Relaxed structures: amorphous SiO2/HfO2 with an oxide layer of 75% Y and 25% Ce

Each slab has the added oxide between SiO2 below and HfO2 above. Learned potentials melted, quenched and relaxed it. DFT then relaxed only its middle, for up to 12 steps.

A slab (Ce2Hf24O109Si24Y6), relaxed in r2SCAN:
165
Lattice="10.5 0 0 0 10.5 0 0 0 29" pbc="T T F"
O 4.016 4.548 5.205
O 1.372 5.433 5.324
O 9.2 5.596 5.277
O 5.059 8.904 5.285
O 6.581 5.103 5.411
O 3.246 7.139 5.384
O 7.426 7.683 5.45
O 7.062 10.428 5.523
O 5.934 2.507 5.568
O 8.515 2.015 5.672
O 2.529 9.743 5.663
O 0.161 3.307 5.845
Si 2.9 5.617 5.792
Si 5.436 4.038 5.876
Si 7.759 6.128 5.859
O 0.315 0.647 5.974
Si 0.003 4.905 5.998
Si 3.629 8.592 5.956
Si 6.535 8.962 5.952
Si 7.073 1.446 6.102
Si 9.963 1.967 6.374
Si 1.467 10.311 6.748
O 2.956 5.472 7.417
O 5.168 4.098 7.491
O 7.894 6.068 7.47
O 0.84 8.974 7.466
O 10.377 5.223 7.597
O 3.792 8.636 7.592
O 6.391 8.9 7.591
O 7.075 1.338 7.721
O 2.117 0.875 7.821
O 9.82 1.981 7.994
O 5.305 6.587 7.951
Si 4.356 5.309 8.216
O 4.625 1.343 8.3
Si 5.158 8.145 8.333
Si 9.157 5.873 8.45
O 9.109 9.834 8.719
Si 10.356 8.78 8.785
Si 3.211 1.038 9.035
Si 6.052 1.299 9.023
O 9.713 7.276 9.02
O 8.691 4.407 9.167
Si 9.434 2.931 9.257
O 6.713 0.014 9.762
O 4.334 5.207 9.841
Si 8.329 0.089 9.924
O 5.089 8.255 9.918
O 0.733 9.196 10.042
O 8.592 1.768 10.116
O 3.04 2.296 10.096
O 0.27 3.279 10.081
O 3.535 10.316 10.053
O 5.673 2.216 10.365
Si 4.126 9.078 10.943
Si 4.257 2.472 11.19
O 6.756 5.24 11.243
Si 5.134 5.279 11.288
O 2.787 8.184 11.26
O 8.722 10.053 11.377
Si 1.275 8.903 11.539
Si 0.222 3.865 11.609
O 9.371 4.765 11.81
O 4.601 3.88 11.967
O 1.645 4.467 11.986
O 4.607 6.409 12.327
O 0.576 7.703 12.297
O 4.94 9.302 12.307
O 1.541 10.281 12.283
Si 7.845 4.757 12.41
O 3.946 1.663 12.575
O 0.042 2.564 12.581
Y 2.189 6.368 12.7
Ce 8.788 1.198 12.778
O 7.472 3.208 12.857
Y 1.761 1.495 13.414
O 7.718 5.724 13.678
Hf 5.054 7.893 13.82
Y 5.63 2.364 13.987
O 10.216 0.571 14.09
O 7.271 0.926 14.305
O 3.175 7.873 14.32
O 1.628 5.909 14.766
O 5.407 6.622 15.338
O 5.659 9.147 15.276
Si 2.216 7.183 15.503
O 5.727 3.779 15.555
O 1.728 1.643 15.699
Y 7.079 5.437 15.685
O 5.171 1.322 15.98
O 1.281 8.424 16.011
Y 0.124 10.3 15.999
Hf 6.88 10.472 16.039
O 8.626 9.398 16.232
O 2.973 6.855 16.924
Y 5.086 7.852 17.226
Hf 5.418 2.761 17.327
Ce 1.571 2.827 17.459
O 7.225 6.795 17.476
O 7.248 1.508 17.554
O 10.156 1.499 17.611
O 3.618 3.755 17.735
O 7.072 4.102 17.781
O 10.232 4.138 17.772
O 10.354 6.952 17.877
O 3.375 9.279 17.886
O 6.691 9.405 17.876
Hf 8.676 8.164 18.089
O 0.018 9.418 18.051
Hf 1.66 8.085 18.157
Hf 8.696 2.82 18.31
O 5.033 1.338 18.905
O 1.829 1.27 19.023
O 5.029 6.455 18.965
Hf 3.503 5.122 19.347
Hf 6.878 5.533 19.311
Hf 10.427 5.513 19.325
Hf 3.518 0.041 19.394
Hf 6.816 0.225 19.387
Hf 10.473 0.325 19.426
O 1.873 6.511 19.392
O 8.59 6.648 19.604
O 8.678 1.426 19.737
O 1.645 4.051 19.719
O 8.602 9.401 19.748
O 5.255 4.116 19.869
O 8.683 4.138 19.851
O 1.687 9.353 19.892
O 5.212 9.486 19.95
O 3.432 0.031 21.494
O 6.935 0.03 21.492
O 10.432 0.031 21.497
O 3.433 5.279 21.483
O 6.935 5.28 21.482
O 10.434 5.279 21.481
O 3.434 2.75 21.681
O 6.931 2.752 21.682
O 10.432 2.752 21.683
O 3.433 8.005 21.686
O 6.932 8.004 21.686
O 10.433 8.004 21.687
Hf 1.683 3.865 21.963
Hf 5.182 3.865 21.966
Hf 8.681 3.866 21.964
Hf 1.683 9.119 21.979
Hf 5.184 9.117 21.976
Hf 8.683 9.118 21.977
Hf 3.433 1.282 23.076
Hf 6.932 1.28 23.075
Hf 10.431 1.284 23.078
Hf 3.432 6.527 23.069
Hf 6.932 6.527 23.069
Hf 10.432 6.526 23.069
O 1.682 5.231 23.439
O 5.184 5.231 23.439
O 8.685 5.232 23.439
O 1.683 2.427 23.493
O 5.181 2.425 23.497
O 8.68 2.427 23.494
O 1.683 7.671 23.497
O 5.181 7.671 23.498
O 8.68 7.672 23.497
O 1.684 10.485 23.453
O 5.187 10.483 23.45
O 8.681 10.485 23.453

A slab (Ce2Hf24O109Si24Y6), relaxed in r2SCAN:
165
Lattice="10.5 0 0 0 10.5 0 0 0 30" pbc="T T F"
O 6.726 3.791 5.492
O 4.233 2.712 5.562
O 1.91 1.123 5.952
O 9.252 4.657 5.988
Si 5.255 3.833 6.177
O 4.84 5.424 6.156
O 0.233 6.815 6.305
O 0.331 9.541 6.327
Si 3.357 1.663 6.478
Si 7.985 3.82 6.52
O 4.16 0.255 6.706
O 8.288 2.269 6.839
O 8.543 8.26 6.781
Si 10.364 5.351 6.944
Si 10.164 8.204 6.94
Si 1.011 0.326 7.053
O 1.026 4.237 7.087
O 6.202 9.382 7.18
O 4.175 7.852 7.312
Si 4.406 6.244 7.522
Si 4.647 9.438 7.559
O 10.489 1.35 7.758
O 2.946 2.609 7.759
O 5.408 3.419 7.774
Si 7.622 9.087 7.834
O 7.623 4.59 7.91
O 3.037 5.492 7.912
Si 8.918 1.454 8.077
Si 2.288 4.052 8.088
O 8.337 10.475 8.17
O 1.908 10.267 8.277
O 9.9 5.67 8.476
O 10.433 8.205 8.554
O 5.475 5.844 8.73
Si 6.268 4.406 8.763
O 4.267 9.809 9.1
O 7.386 8.302 9.219
O 8.599 2.178 9.474
Si 10.288 6.881 9.482
O 1.664 3.931 9.606
Si 2.774 10.216 9.665
O 6.827 3.938 10.232
O 1.068 6.682 10.48
O 3.328 0.964 10.632
Si 8.275 3.239 10.612
O 9.076 7.049 10.556
O 9.627 4.149 10.682
Si 8.114 8.362 10.674
O 1.771 9.515 10.7
Si 0.694 3.738 10.892
O 8.96 9.652 11.071
O 0.901 2.331 11.638
Y 0.251 0.131 11.748
O 6.854 8.086 11.679
O 8.236 2.321 11.946
O 4.359 9.356 12.005
Si 3.718 0.375 12.099
O 1.192 4.753 12.125
Si 1.193 6.406 12.08
Si 5.624 8.523 12.591
O 4.965 1.275 12.702
O 2.575 6.878 12.769
O 0.011 6.98 13.033
O 2.491 0.559 13.146
O 3.801 4.586 13.318
O 5.092 7.13 13.25
Si 8.397 2.674 13.531
Y 2.195 3.139 13.57
Si 3.796 6.163 13.606
O 0.136 9.607 13.648
O 8.216 4.235 13.714
O 6.27 9.632 13.684
Si 5.876 0.746 13.927
O 7.127 1.786 14.184
O 9.796 2.157 14.178
Si 10.221 8.138 14.184
O 8.674 7.962 14.616
Y 7.935 5.901 14.948
O 3.575 6.293 15.236
Y 1.736 10.19 15.205
O 1.026 4.242 15.267
O 5.158 0.68 15.356
O 0.819 7.942 15.405
O 2.133 1.901 15.468
O 6.137 6.984 15.845
Hf 0.109 2.557 16.061
Ce 6.729 8.962 16.137
O 6.733 4.396 16.166
Y 1.582 6.061 16.311
O 0.074 0.533 16.384
O 7.652 0.305 16.508
Y 6.382 2.161 16.548
O 4.295 3.488 16.552
Hf 4.916 5.445 16.739
O 9.049 5.928 16.893
O 8.923 2.873 17.037
O 3.028 10.32 17.03
Hf 3.116 2.064 17.29
O 8.483 8.531 17.395
Hf 9.214 10.388 17.75
Hf 7.976 4.474 17.856
O 3.288 5.834 17.881
O 1.222 2.561 17.962
O 4.854 1.338 18.111
O 6.187 5.73 18.305
O 0.76 6.261 18.329
O 5.844 9.197 18.299
O 6.77 2.978 18.617
O 0.092 9.127 18.56
Hf 9.506 7.233 18.669
Hf 4 9.917 18.695
O 8.207 0.234 19.398
O 3.395 3.057 19.42
O 8.571 5.456 19.5
O 2.859 8.409 19.47
O 2.637 0.565 19.651
Hf 5.326 2.511 19.854
Ce 2.145 6.069 19.887
Hf 1.542 2.417 20.029
O 8.075 7.841 20.013
Hf 1.264 9.507 20.131
Hf 6.892 9.476 20.1
Hf 6.722 6.152 20.187
O 5.462 0.554 20.54
O 0.885 4.263 20.478
O 0.338 0.82 20.582
O 5.596 4.392 20.646
O 0.447 7.614 20.575
O 5.58 7.75 20.629
O 1.617 2.497 22.239
O 6.867 2.499 22.239
O 1.614 5.987 22.241
O 6.866 5.99 22.241
O 1.613 9.488 22.237
O 6.862 9.493 22.235
O 4.339 2.49 22.439
O 9.588 2.491 22.433
O 4.337 5.987 22.44
O 9.587 5.99 22.437
O 4.334 9.486 22.433
O 9.586 9.491 22.427
Hf 0.2 0.741 22.719
Hf 5.448 0.738 22.721
Hf 0.203 4.24 22.723
Hf 5.454 4.239 22.727
Hf 0.199 7.74 22.72
Hf 5.448 7.737 22.723
Hf 2.864 2.487 23.826
Hf 8.115 2.489 23.823
Hf 2.863 5.985 23.828
Hf 8.115 5.99 23.826
Hf 2.862 9.484 23.824
Hf 8.114 9.49 23.819
O 1.566 0.741 24.193
O 4.007 0.732 24.246
O 6.817 0.743 24.192
O 9.259 0.738 24.244
O 1.57 4.24 24.201
O 6.821 4.243 24.202
O 9.262 4.238 24.247
O 1.566 7.737 24.196
O 6.818 7.744 24.194
O 9.259 7.743 24.245
O 4.012 4.235 24.253
O 4.008 7.737 24.251

A slab (Ce2Hf24O109Si24Y6), relaxed in r2SCAN:
165
Lattice="10.5 0 0 0 10.5 0 0 0 30" pbc="T T F"
O 2.177 1.953 5.396
O 4.917 3.121 5.658
O 10.025 1.533 5.814
O 7.594 2.522 5.911
O 1.139 9.95 5.916
O 7.888 10.375 6.043
Si 1.027 1.058 6.175
Si 3.613 2.255 6.169
O 4.228 0.771 6.343
O 7.317 7.693 6.441
Si 8.544 1.323 6.459
Si 6.32 3.353 6.495
O 6.665 4.953 6.503
O 0.892 7.412 6.655
O 9.104 5.886 6.776
O 3.289 8.769 6.794
O 0.946 4.78 6.997
Si 1.653 8.799 6.963
Si 7.343 9.203 7.043
Si 7.544 6.204 7.083
Si 0.102 6.146 7.305
Si 4.272 9.977 7.313
O 5.803 9.532 7.435
O 3.107 3.1 7.469
O 1.308 1.248 7.78
O 6.145 2.661 7.974
Si 2.081 4.221 8.005
O 8.712 1.345 8.104
O 8.376 9.32 8.323
O 3.034 5.487 8.36
O 1.35 9.315 8.505
O 3.615 0.023 8.698
O 7.179 6.339 8.662
Si 2.012 0.276 8.892
O 10.498 6.438 8.884
Si 8.544 0.18 9.227
O 1.281 3.612 9.259
O 5.152 4.394 9.436
Si 5.868 2.968 9.535
Si 3.917 5.356 9.746
O 7.216 0.249 10.136
O 4.774 6.672 10.101
Si 6.431 6.684 10.091
O 9.813 0.539 10.186
O 4.881 2.02 10.374
O 7.246 3.183 10.399
Si 0.399 6.754 10.423
O 1.816 0.591 10.46
O 1.825 7.489 10.52
O 6.655 8.222 10.514
Si 1.447 4.044 10.794
O 3.009 4.562 10.915
Si 0.446 1.115 11.188
O 0.523 5.282 11.197
O 7.056 5.668 11.218
Si 6.783 9.645 11.255
O 0.85 2.704 11.543
O 9.938 7.485 11.486
Si 7.504 4.156 11.682
Ce 1.636 8.787 12.246
O 5.591 10.235 12.17
O 8.981 4.051 12.314
O 8.06 9.492 12.251
Ce 4.562 1.733 12.47
O 3.547 8.294 12.592
O 0.188 0.572 12.659
O 6.516 3.565 12.936
O 3.242 0.383 12.979
Y 9.821 6.138 13.373
Y 10.139 2.526 13.747
O 1.124 7.36 13.689
Si 7.804 9.167 13.794
O 1.091 4.219 14.021
O 7.656 5.59 14.104
O 6.333 8.49 14.084
Hf 4.343 9.297 14.081
O 3.627 2.889 14.272
Si 7.247 4.052 14.417
O 8.866 8.09 14.357
O 7.926 0.105 14.622
O 8.403 3.04 14.844
Si 2.236 3.48 14.92
O 5.398 0.433 15.13
O 2.499 9.666 15.088
O 4.058 7.637 15.237
Y 5.951 6.602 15.318
O 1.358 2.11 15.357
O 6.108 4.172 15.602
Y 1.853 7.613 15.697
Si 6.853 0.149 15.886
O 10.32 6.411 15.974
O 2.888 4.388 16.134
Hf 1.549 0.303 16.448
Y 4.772 2.385 16.371
Hf 8.969 8.074 16.435
O 0.202 9.146 16.359
O 7.487 6.549 16.744
O 7.258 9.274 16.654
O 6.754 1.22 17.119
O 3.273 0.988 17.295
O 10.472 1.131 17.477
Hf 0.032 5.688 17.849
O 4.943 6.425 17.923
O 1.898 6.766 17.903
O 9.137 4.239 17.981
Y 6.906 4.891 18.02
O 4.883 3.77 18.084
Hf 3.369 5.029 18.08
O 1.387 4.174 18.272
O 9.345 7.262 18.266
O 5.133 9.447 18.52
O 1.74 9.662 18.462
Hf 10.425 2.785 18.61
O 8.699 9.682 18.911
Hf 6.808 0.055 19.018
Hf 3.545 0.056 19.13
Hf 10.492 10.461 19.294
O 5.212 1.348 19.446
O 8.871 1.72 19.412
O 1.493 1.616 19.475
Hf 5.175 7.525 19.651
Hf 1.732 7.556 19.832
O 6.999 6.044 19.924
O 3.38 5.899 19.977
O 0.138 5.97 19.989
Hf 8.659 7.836 20.015
O 3.449 8.567 20.12
O 6.818 8.657 20.112
O 0.078 8.647 20.309
O 6.955 3.341 20.825
O 10.454 3.323 20.782
O 3.486 3.294 20.895
O 3.375 0.746 21.114
O 7.053 0.749 21.099
O 10.402 0.752 21.191
Hf 5.229 2.298 21.287
Hf 1.761 2.321 21.37
Hf 8.663 2.298 21.357
O 1.707 6.743 21.735
O 5.209 6.742 21.729
O 8.722 6.739 21.734
Hf 3.479 5.209 21.932
Hf 6.984 5.206 21.931
Hf 10.479 5.205 21.933
O 1.728 4.22 22.43
O 5.229 4.223 22.429
O 8.728 4.216 22.439
O 1.712 9.313 22.411
O 5.218 9.315 22.4
O 8.712 9.309 22.414
Hf 3.459 10.414 22.949
Hf 6.961 10.414 22.96
Hf 10.458 10.412 22.959
O 1.718 1.25 23.114
O 5.217 1.25 23.116
O 8.719 1.246 23.132
Hf 1.715 7.645 23.54
Hf 8.718 7.642 23.542
Hf 5.216 7.65 23.535
O 3.469 6.395 23.672
O 6.969 6.397 23.669
O 10.469 6.391 23.678
O 3.471 8.836 24.252
O 6.958 8.835 24.26
O 10.464 8.832 24.26

A slab (Ce2Hf24O109Si24Y6), relaxed in r2SCAN:
165
Lattice="10.5 0 0 0 10.5 0 0 0 29" pbc="T T F"
O 7.251 0.693 5.275
O 0.292 7.362 5.306
O 4.544 0.043 5.359
O 1.915 9.595 5.431
O 9.718 9.804 5.391
O 3.735 7.748 5.5
O 5.562 2.706 5.749
O 0.119 4.393 5.724
Si 5.759 1.071 5.912
Si 0.486 8.895 5.876
Si 3.477 9.357 5.881
Si 8.717 0.44 6.007
O 9.642 1.796 6.006
O 4.323 5.068 6.006
Si 0.344 5.976 6.203
Si 3.5 6.407 6.463
Si 5.507 4.121 6.621
Si 10.071 3.192 6.718
O 1.92 6.02 6.68
O 6.832 5.11 6.753
O 9.479 6.137 7.132
O 5.866 0.78 7.509
O 8.721 3.647 7.483
O 0.529 8.757 7.51
O 3.595 9.379 7.51
O 8.28 10.356 7.479
Si 8.234 5.179 7.62
O 0.654 3.058 7.934
O 4.152 6.838 7.889
O 6.113 8.684 7.895
O 5.189 3.599 8.129
Si 6.819 10.139 8.162
Si 4.563 8.34 8.314
O 0.574 0.648 8.506
Si 0.458 9.596 8.882
O 8.058 5.68 9.125
Si 0.684 2.075 9.176
Si 5.41 3.42 9.737
O 9.649 9.152 9.738
O 6.784 10.412 9.771
O 4.457 8.298 9.9
O 2.06 2.359 9.998
O 1.687 9.478 9.964
O 5.096 1.887 10.165
O 9.939 2.14 10.214
O 6.949 3.654 10.192
O 4.477 4.41 10.638
Si 7.785 5.007 10.575
Si 5.915 0.699 10.907
O 9.201 4.431 11.271
Si 9.598 8.597 11.285
O 10.127 7.113 11.423
Si 4.348 8.658 11.432
O 7.066 6.035 11.499
O 4.681 10.252 11.539
Si 2.097 2.335 11.61
Si 9.749 2.936 11.616
Si 1.678 9.733 11.569
O 2.133 0.756 12.046
O 2.794 8.616 11.993
O 0.831 3.25 12.097
O 8.237 8.937 12.07
O 0.172 9.602 12.128
Si 3.92 4.496 12.174
O 6.631 1.055 12.275
O 2.683 5.48 12.342
O 3.397 2.871 12.411
O 5.082 7.784 12.538
O 9.106 2.184 12.813
Y 0.428 5.671 12.753
Y 7.204 7.242 13.216
Y 8.324 0.315 13.441
O 5.037 4.616 13.352
Y 4.006 0.818 13.82
O 8.707 5.793 13.927
O 1.269 7.194 14.135
Y 3.507 7.722 14.185
O 2.428 9.755 14.162
O 7.458 9.072 14.6
O 4.829 9.554 14.847
O 0.37 4.639 15.023
O 6.538 0.947 15.146
Hf 5.062 4.886 15.312
O 3.239 5.69 15.276
O 5.813 6.833 15.387
Si 6.316 9.841 15.432
O 9.895 0.559 15.464
O 2.722 1.459 15.46
Hf 8.929 4.968 15.651
O 6.955 4.303 15.793
Hf 1.371 6.156 15.77
Ce 1.439 10.032 15.885
O 9.889 6.817 16.248
O 9.091 2.984 16.437
O 4.557 3.249 16.387
O 2.519 7.943 16.485
Si 9.711 1.528 16.778
Y 6.666 2.363 16.871
O 6.471 9.442 16.997
Hf 3.186 2.03 17.319
Ce 6.422 7.318 17.485
O 0.676 1.377 17.558
O 8.437 0.937 17.675
O 8.26 5.746 17.734
O 4.616 5.879 17.745
O 2.766 10.456 17.672
O 4.904 1.258 17.928
O 1.254 6.087 17.973
O 0.321 9.006 18.078
Hf 9.851 7.268 18.166
Hf 3.065 7.403 18.367
O 4.853 8.353 18.631
O 2.82 3.6 18.703
O 8.202 8.325 18.734
O 6.516 3.557 18.889
O 9.962 3.655 19.2
Hf 4.46 10.264 19.239
Hf 4.806 4.682 19.32
Hf 8.167 10.241 19.267
Hf 1.259 10.377 19.261
Hf 1.179 4.615 19.397
Hf 8.197 4.605 19.388
O 2.613 8.846 19.62
O 6.393 0.413 19.831
O 6.391 5.944 19.817
O 9.905 0.535 19.9
O 2.908 0.999 19.891
O 3.008 5.933 19.87
O 9.915 6.12 19.859
O 1.163 4.822 21.479
O 4.663 4.82 21.477
O 8.16 4.822 21.48
O 1.165 10.072 21.477
O 4.662 10.069 21.478
O 8.16 10.072 21.475
O 1.163 2.099 21.672
O 4.662 2.096 21.673
O 8.162 2.098 21.672
O 1.162 7.347 21.671
O 4.662 7.344 21.672
O 8.162 7.347 21.672
Hf 2.912 0.982 21.963
Hf 6.412 0.981 21.963
Hf 9.912 0.984 21.959
Hf 2.911 6.231 21.961
Hf 6.411 6.231 21.963
Hf 9.911 6.232 21.963
Hf 1.164 3.567 23.063
Hf 4.663 3.566 23.061
Hf 8.162 3.567 23.063
Hf 1.163 8.817 23.059
Hf 4.662 8.815 23.061
Hf 8.162 8.817 23.059
O 2.913 4.858 23.434
O 6.41 4.858 23.435
O 9.912 4.861 23.436
O 2.912 10.108 23.435
O 6.413 10.108 23.434
O 9.911 10.11 23.429
O 2.912 2.417 23.49
O 6.413 2.417 23.489
O 9.912 2.419 23.487
O 2.911 7.667 23.486
O 6.412 7.667 23.488
O 9.912 7.67 23.487

A slab (Ce2Hf24O109Si24Y6), relaxed in r2SCAN:
165
Lattice="10.5 0 0 0 10.5 0 0 0 29" pbc="T T F"
O 6.674 5.241 5.154
O 9.338 4.465 5.294
O 5.724 2.921 5.398
O 8.583 6.984 5.383
O 5.652 0.36 5.527
O 3.814 4.537 5.609
O 0.122 8.522 5.625
O 7.84 9.416 5.622
O 0.932 2.723 5.67
Si 8.158 5.497 5.783
O 5.369 8.294 5.774
O 1.144 0.239 5.868
Si 5.435 4.437 5.853
O 3.397 1.702 5.961
O 3.029 6.829 5.99
Si 9.041 8.372 6.04
Si 5.002 1.686 6.144
Si 0.051 3.935 6.248
Si 6.322 9.556 6.188
Si 1.845 1.586 6.371
O 1.177 5.092 6.47
O 2.973 9.179 6.515
Si 1.333 9.261 6.472
Si 2.759 5.348 6.572
Si 4.019 7.942 6.606
O 5.596 4.886 7.415
O 8.157 5.403 7.411
O 9.838 3.473 7.643
O 5.412 1.902 7.689
O 8.956 8.503 7.661
O 6.14 9.698 7.806
O 1.737 1.59 7.99
O 4.577 7.365 8.042
O 0.969 8.95 8.029
O 3.217 5.222 8.154
Si 8.679 4.283 8.461
Si 4.744 5.787 8.468
O 9.903 0.354 8.724
Si 9.995 9.21 8.674
O 7.448 3.324 8.919
Si 6.23 2.241 9.06
Si 0.82 1.119 9.252
Si 6.109 9.9 9.396
O 6.797 0.843 9.657
O 9.036 5.189 9.748
O 4.545 9.904 9.817
O 1.874 0.094 10.03
O 5.172 5.793 10.034
O 2.607 7.995 10.02
O 9.746 8.622 10.143
O 0.412 2.304 10.216
O 5.14 2.747 10.152
O 7.034 8.823 10.227
Si 3.048 9.512 10.342
Si 8.409 8.53 11.047
Si 8.555 5.45 11.255
O 1.846 5.12 11.432
Si 5.496 5.42 11.595
O 8.467 7.03 11.632
Si 4.766 2.652 11.742
O 7.046 4.969 11.687
Ce 2.353 6.919 11.857
Y 0.929 3.225 12.003
O 3.197 9.42 11.993
O 3.278 2.05 12.064
O 4.585 4.231 12.132
O 9.595 4.636 12.167
O 8.584 9.569 12.273
O 5.854 1.994 12.688
O 5.047 6.603 12.663
O 1.039 1.208 13.062
Hf 2.893 0.395 13.245
O 1.084 7.832 13.293
Si 8.493 10.084 13.771
O 8.833 1.139 14.07
O 3.03 5.643 14.097
Si 4.38 6.606 14.232
O 0.06 3.29 14.294
Y 9.043 4.688 14.27
O 7.087 9.765 14.502
O 4.3 0.583 14.59
O 4.012 8.1 14.592
Y 6.301 1.628 14.718
Hf 0.257 1.44 14.866
O 9.506 9.348 14.881
O 1.77 10.13 14.91
Hf 0.754 8.312 15.114
O 7.598 3.474 15.203
O 10.387 6.334 15.332
O 5.102 5.756 15.401
Hf 3.462 4.162 15.506
O 2.151 2.636 15.58
O 7.789 6.565 15.628
O 5.053 3.166 15.854
Y 3.789 9.606 16.139
Si 9.203 6.477 16.429
Hf 7.731 9.178 16.411
Y 6.624 4.747 16.593
O 1.858 8.233 16.826
O 6.152 10.412 16.866
O 0.37 1.238 17
O 9.489 7.936 17.109
O 9.046 5.128 17.317
O 8.606 0.146 17.447
O 2.918 4.304 17.485
O 3.088 0.751 17.631
Hf 1.946 2.353 17.599
O 4.082 8.172 17.983
O 7.223 8.13 18.088
O 5.58 5.346 18.564
Hf 6.973 0.661 18.71
O 5.559 2.051 18.812
Hf 1.954 8.106 18.791
Hf 9.946 0.884 18.919
O 0.479 2.72 19.018
O 0.43 6.746 19.117
O 0.333 9.445 19.072
Hf 3.981 4.514 19.238
Hf 9.223 8.036 19.234
Y 9.977 4.738 19.268
Ce 5.49 7.681 19.308
Hf 4.083 0.797 19.371
O 8.344 2.089 19.403
O 5.617 9.956 19.58
O 3.071 2.647 19.682
O 3.112 6.242 19.732
O 8.337 6.287 19.842
O 2.898 9.627 19.849
O 8.341 9.827 19.839
O 4.282 0.93 21.42
O 9.534 0.939 21.425
O 4.277 4.434 21.415
O 9.528 4.448 21.422
O 4.284 7.929 21.423
O 9.536 7.953 21.432
O 1.753 0.937 21.617
O 7.003 0.938 21.621
O 1.747 4.437 21.608
O 7 4.443 21.615
O 1.754 7.939 21.62
O 7.006 7.942 21.627
Hf 2.864 2.688 21.897
Hf 8.113 2.692 21.902
Hf 2.867 6.186 21.898
Hf 8.118 6.192 21.911
Hf 2.869 9.687 21.904
Hf 8.122 9.692 21.916
Hf 0.28 0.941 23.01
Hf 5.529 0.935 23.008
Hf 0.279 4.44 23.005
Hf 5.525 4.436 23.003
Hf 0.285 7.942 23.015
Hf 5.53 7.934 23.012
O 1.423 2.691 23.427
O 4.228 2.687 23.374
O 6.67 2.688 23.427
O 9.479 2.699 23.376
O 1.429 6.186 23.426
O 4.232 6.179 23.377
O 6.675 6.185 23.436
O 9.487 6.196 23.385
O 1.429 9.692 23.432
O 4.234 9.683 23.381
O 6.675 9.688 23.438
O 9.485 9.7 23.396

A slab (Ce2Hf24O109Si24Y6), relaxed in r2SCAN:
165
Lattice="10.5 0 0 0 10.5 0 0 0 29" pbc="T T F"
O 9.456 5.36 5.171
O 6.75 5.894 5.192
O 4.896 7.964 5.166
O 4.37 0.25 5.467
O 0.571 7.324 5.467
O 1.628 4.806 5.553
O 4.18 5.397 5.625
O 2.514 9.02 5.568
Si 5.356 6.507 5.786
O 6.089 2.103 5.934
O 3.513 2.834 5.912
Si 0.357 5.767 5.906
Si 4.083 9.208 5.891
O 0.042 10.028 5.921
Si 8.049 5.33 5.997
Si 1.043 8.726 6.127
Si 3.06 4.377 6.226
Si 4.574 1.642 6.285
O 7.927 3.803 6.506
O 8.487 1.21 6.703
Si 7.349 2.369 6.914
Si 9.803 0.37 7.125
O 8.207 6.273 7.318
O 5.62 6.753 7.368
O 0.142 5.611 7.527
O 4.476 9.098 7.472
O 1.114 8.47 7.72
O 0.369 1.413 7.83
O 2.906 4.525 7.849
O 4.504 1.344 7.89
Si 4.758 7.742 8.306
O 9.441 9.755 8.254
Si 9.351 6.058 8.432
O 6.78 2.412 8.45
O 3.315 7.041 8.472
Si 0.017 8.71 8.877
Si 5.439 1.878 9.145
Si 3.087 5.526 9.134
O 9.755 7.398 9.223
Si 0.65 1.05 9.451
O 9.079 4.971 9.578
Y 3.189 10.162 9.633
O 2.149 1.479 9.719
O 5.309 8.219 9.728
O 0.858 9.833 9.758
O 5.52 0.484 10.021
O 4.466 5.319 9.953
O 1.817 5.474 10.121
O 4.793 2.868 10.188
O 7.485 6.863 10.226
O 9.873 1.444 10.326
O 6.833 4.389 10.676
Si 8.069 5.409 10.781
Si 6.391 7.805 10.918
Si 5.231 4.258 10.958
Si 6.344 0.287 11.446
O 6.992 9.29 11.357
O 7.517 1.361 11.525
O 0.478 7.35 11.519
Si 1.516 6.111 11.62
O 3.141 9.895 11.6
Si 9.159 1.497 11.8
O 2.989 6.608 12.136
O 8.631 5.554 12.275
O 5.878 7.163 12.259
O 9.554 2.828 12.523
O 5.038 4.311 12.511
O 5.318 0.213 12.729
O 9.58 0.212 12.698
O 0.831 5.189 12.775
Si 3.732 10.087 13.06
Hf 10.06 7.24 13.361
Y 6.589 5.459 13.643
Si 3.163 7.208 13.646
O 4.153 8.563 13.59
O 8.036 7.483 13.893
Y 6.486 8.867 13.874
Hf 9.871 4.178 13.989
O 1.663 7.671 14.074
O 2.893 0.227 14.22
Si 9.414 10.471 14.325
O 10.007 8.945 14.531
O 7.815 0.001 14.631
O 7.959 3.944 14.601
O 3.871 6.188 14.681
O 9.923 6.05 14.897
O 10.37 0.781 15.306
O 0.43 3.59 15.496
Ce 1.668 9.424 15.731
O 6.375 5.706 15.79
Y 2.407 4.761 15.993
O 6.33 8.57 15.973
O 5.685 2.174 16.244
Y 8.716 7.622 16.263
O 3.292 8.257 16.308
Hf 6.944 3.651 16.385
O 2.873 2.808 16.452
Hf 4.926 7.128 16.614
Ce 6.753 0.41 16.838
O 8.203 2.095 16.883
O 0.473 7.966 16.991
Y 10.473 2.151 17.102
O 4.16 5.423 17.398
O 1.527 0.314 17.533
O 8.475 9.648 17.506
O 4.614 0.137 17.773
O 1.346 5.343 17.823
Hf 3.39 1.835 18.017
O 8.527 6.557 18.032
O 6.836 4.177 18.268
O 5.15 7.777 18.499
Hf 1.071 7.192 18.713
O 9.74 3.675 18.794
O 1.584 2.448 18.867
O 4.385 3.111 19.08
O 2.497 8.563 19.172
Hf 4.793 4.998 19.276
Hf 8.313 5.109 19.283
Hf 4.645 9.455 19.38
Hf 1.305 10.207 19.442
Hf 1.084 4.248 19.488
O 10.34 8.597 19.535
Hf 8.613 9.62 19.483
O 6.605 10.229 19.562
O 9.911 0.596 19.83
O 3.131 0.496 19.925
O 2.912 5.663 19.929
O 6.522 5.87 20.045
O 10.292 5.919 19.967
O 1.3 4.593 21.576
O 4.807 4.594 21.578
O 8.301 4.59 21.579
O 1.3 9.843 21.576
O 4.81 9.843 21.577
O 8.301 9.841 21.58
O 1.3 1.867 21.768
O 4.803 1.868 21.77
O 8.3 1.866 21.776
O 1.302 7.118 21.768
O 4.804 7.118 21.771
O 8.303 7.117 21.773
Hf 3.052 0.754 22.059
Hf 6.551 0.751 22.065
Hf 10.05 0.751 22.062
Hf 3.053 6.004 22.059
Hf 6.553 6.001 22.063
Hf 10.051 6.002 22.061
Hf 1.301 3.338 23.157
Hf 4.802 3.337 23.16
Hf 8.301 3.337 23.163
Hf 1.304 8.588 23.158
Hf 4.806 8.588 23.16
Hf 8.304 8.587 23.163
O 3.051 4.63 23.529
O 6.551 4.628 23.537
O 10.05 4.63 23.534
O 3.053 9.88 23.528
O 6.552 9.878 23.538
O 10.052 9.88 23.535
O 3.05 2.19 23.584
O 6.549 2.187 23.59
O 10.052 2.189 23.587
O 3.053 7.44 23.585
O 6.553 7.437 23.589
O 10.055 7.439 23.586
